Relaxed structures: Zn0.5625Cd0.4375Se/MgS on Zn0.75Cd0.25Se(001)

Each layer is strained to the substrate's lattice, and an alloy is one quasirandom cell.

A superlattice of the two layers (Cd11Mg24S24Se24Zn13), relaxed in r2SCAN:
96
Lattice="8.1515 0 0 0 8.1515 0 0 0 34.3511" pbc="T T T"
Zn 0.023 0.02 0.628
Zn 4.051 0.023 0.602
Zn 0.026 4.053 0.672
Cd 4.044 4.064 0.665
Se 6.105 0.006 1.942
Se 2.045 0.086 2.037
Se 6.217 4.085 2.123
Se 1.931 3.972 2.222
Zn 2.018 1.961 3.627
Cd 6.117 1.978 3.677
Cd 2.025 6.17 3.665
Cd 6.124 6.191 3.678
Se 0.122 1.908 5.175
Se 3.941 1.925 5.157
Se 0.002 6.22 5.333
Se 4.071 6.223 5.313
Cd 0.047 4.014 6.743
Cd 4.026 4.025 6.744
Zn 0.036 0.039 6.753
Zn 4.026 0.047 6.751
Se 6.118 0.128 8.078
Se 2.02 0.01 8.212
Se 6.114 3.965 8.322
Se 2.035 4.081 8.453
Zn 2.017 1.977 9.707
Zn 6.139 1.969 9.702
Zn 2.016 6.19 9.709
Cd 6.149 6.197 9.703
Se 4.077 1.9 11.036
Se 0.005 2.002 11.133
Se 3.965 6.245 11.162
Se 0.123 6.131 11.262
Zn 0.038 0.033 12.616
Zn 4.033 0.042 12.617
Zn 0.048 4.026 12.563
Cd 4.033 4.031 12.563
Se 6.11 0.008 13.921
Se 6.227 4.072 13.987
Se 2.036 0.124 14.063
Se 1.93 3.95 14.132
Zn 2.012 2.017 15.632
Cd 6.128 2.019 15.616
Cd 2.02 6.132 15.592
Cd 6.135 6.137 15.595
Se 3.968 2.038 17.12
Se 0.099 2.02 17.166
Se 4.079 6.112 17.224
Se -0.001 6.121 17.268
Mg 0.015 0.022 18.738
Mg 4.059 0.026 18.695
Mg 0.016 4.046 18.71
Mg 4.059 4.049 18.691
S 2.049 0.008 20.106
S 6.102 0.022 20.067
S 6.108 4.049 20.053
S 2.043 4.064 20.092
Mg 2.041 6.11 21.445
Mg 6.11 6.109 21.409
Mg 2.041 2.039 21.467
Mg 6.11 2.039 21.455
S 4.08 2.039 22.82
S 8.148 2.039 22.814
S 4.086 6.112 22.795
S 8.142 6.112 22.79
Mg 4.079 4.081 24.167
Mg 8.15 4.081 24.167
Mg 4.079 8.145 24.167
Mg 8.15 8.145 24.166
S 2.04 4.078 25.525
S 6.112 4.078 25.528
S 2.039 8.15 25.529
S 6.113 8.15 25.531
Mg 2.044 2.041 26.892
Mg 6.109 2.041 26.889
Mg 2.044 6.112 26.892
Mg 6.109 6.112 26.89
S 8.15 2.05 28.244
S 8.15 6.104 28.238
S 4.079 2.042 28.266
S 4.079 6.112 28.262
Mg 4.083 4.08 29.636
Mg 8.147 4.08 29.62
Mg 4.083 8.149 29.628
Mg 8.147 8.149 29.579
S 2.013 8.148 30.946
S 2.032 4.083 30.984
S 6.122 4.089 31.009
S 6.141 8.142 30.971
Mg 2.011 2.024 32.31
Mg 6.143 2.024 32.332
Mg 2.012 6.132 32.332
Mg 6.146 6.132 32.38
S 4.067 1.938 33.61
S 0.011 2.053 33.729
S 4.056 6.222 33.652
S 0.029 6.102 33.773
